Relaxed crystal structures

BeSiO3 (Cc), relaxed in r2SCAN:
{"group": "Cc", "cell": {"a": 8.867, "b": 5.167, "c": 4.597, "beta": 90.3}, "sites": [["Be", "4a", 0.172, 0.1443, 0.28], ["Si", "4a", 0.839, 0.1675, 0.2654], ["O", "4a", 0.2258, 0.1226, 0.6199], ["O", "4a", 0.7909, 0.1186, 0.6116], ["O", "4a", 0.0096, 0.2255, 0.2185]]}
